Relaxed point defects in Nb2Mo2AlC3 (P63/mmc)

Each is one defect in a periodic cell, named by the atoms that it adds and removes. Nearby atoms may have rearranged, and its site needn't be the most stable one. Unless it was free, the lattice is the bulk crystal's, which may come from another functional.

One interstitial Cl atom (Al14C42ClMo28Nb28), relaxed in r2SCAN with the lattice free:
113
Lattice="6.2559 5.4178 0 1.564 -8.1266 0 0 0 -23.8085" pbc="T T T"
Nb 1.561 -6.326 -22.502
Nb 3.135 -3.621 -22.502
Nb 6.249 -3.624 -22.5
Nb 1.567 -0.906 -22.5
Nb 4.693 -0.913 -22.494
Nb 3.127 1.79 -22.502
Nb 6.262 1.79 -22.5
C 1.549 -4.522 -21.191
C 4.703 -4.512 -21.191
C 3.141 -1.819 -21.19
C 6.254 -1.804 -21.19
C 1.571 0.878 -21.191
C 4.684 0.884 -21.19
C 6.257 3.602 -21.206
Mo 3.129 -5.428 -20.25
Mo 1.564 -2.713 -20.167
Mo 4.699 2.696 -20.167
Mo 6.252 5.404 -20.167
Mo 4.708 -2.692 -20.112
Mo 3.144 -0.036 -20.112
Mo 6.226 -0.01 -20.112
Cl 3.129 -5.428 -17.858
Al 6.196 -3.856 -17.858
Al 3.012 -2.976 -17.858
Al 7.32 -1.337 -17.858
Al 4.693 -0.913 -17.858
Al 1.392 -0.743 -17.858
Al 3.747 1.574 -17.858
Al 6.49 1.861 -17.858
Mo 4.708 -2.692 -15.604
Mo 3.144 -0.036 -15.604
Mo 6.226 -0.01 -15.604
Mo 3.129 -5.428 -15.466
Mo 1.564 -2.713 -15.549
Mo 4.699 2.696 -15.549
Mo 6.252 5.404 -15.549
C 1.549 -4.522 -14.526
C 4.703 -4.512 -14.526
C 3.141 -1.819 -14.526
C 6.254 -1.804 -14.526
C 1.571 0.878 -14.526
C 4.684 0.884 -14.526
C 6.257 3.602 -14.51
Nb 1.561 -6.326 -13.214
Nb 3.135 -3.621 -13.214
Nb 6.249 -3.624 -13.216
Nb 1.567 -0.906 -13.216
Nb 4.693 -0.913 -13.222
Nb 3.127 1.79 -13.214
Nb 6.262 1.79 -13.216
C 3.129 -5.428 -11.856
C 1.564 -2.719 -11.865
C 4.693 -2.718 -11.866
C 0.002 -0.011 -11.865
C 3.13 -0.011 -11.866
C 6.256 -0.011 -11.866
C 4.694 2.7 -11.865
Nb 1.565 -4.525 -10.515
Nb 4.693 -4.525 -10.515
Nb 3.13 -1.816 -10.517
Nb 6.256 -1.816 -10.517
Nb 1.565 0.893 -10.515
Nb 4.693 0.892 -10.517
Nb 6.257 3.602 -10.517
C 1.563 -6.333 -9.213
C 3.128 -3.619 -9.213
C 6.257 -3.621 -9.214
C 1.565 -0.914 -9.214
C 4.693 -0.913 -9.216
C 3.132 1.795 -9.213
C 6.256 1.796 -9.214
Mo 3.129 -5.428 -8.169
Mo 1.564 -2.718 -8.166
Mo 4.693 -2.718 -8.166
Mo 3.13 -0.011 -8.166
Mo 6.256 -0.01 -8.166
Mo 4.694 2.7 -8.166
Mo 6.257 5.406 -8.166
Al 1.569 -4.53 -5.954
Al 4.686 -4.525 -5.954
Al 3.128 -1.813 -5.954
Al 6.255 -1.819 -5.954
Al 1.568 0.899 -5.954
Al 4.697 0.892 -5.954
Al 6.257 3.602 -5.954
Mo 3.129 -5.428 -3.739
Mo 1.564 -2.718 -3.742
Mo 4.693 -2.718 -3.742
Mo 3.13 -0.011 -3.742
Mo 6.256 -0.01 -3.742
Mo 4.694 2.7 -3.742
Mo 6.257 5.406 -3.742
C 1.563 -6.333 -2.695
C 3.128 -3.619 -2.695
C 6.257 -3.621 -2.693
C 1.565 -0.914 -2.693
C 4.693 -0.913 -2.692
C 3.132 1.795 -2.695
C 6.256 1.796 -2.693
Nb 1.565 -4.525 -1.393
Nb 4.693 -4.525 -1.393
Nb 3.13 -1.816 -1.39
Nb 6.256 -1.816 -1.39
Nb 1.565 0.893 -1.393
Nb 4.693 0.892 -1.39
Nb 6.257 3.602 -1.39
C 3.129 -5.428 -0.052
C 1.564 -2.719 -0.043
C 4.693 -2.718 -0.042
C 0.002 -0.011 -0.043
C 3.13 -0.011 -0.042
C 6.256 -0.011 -0.042
C 4.694 2.7 -0.043
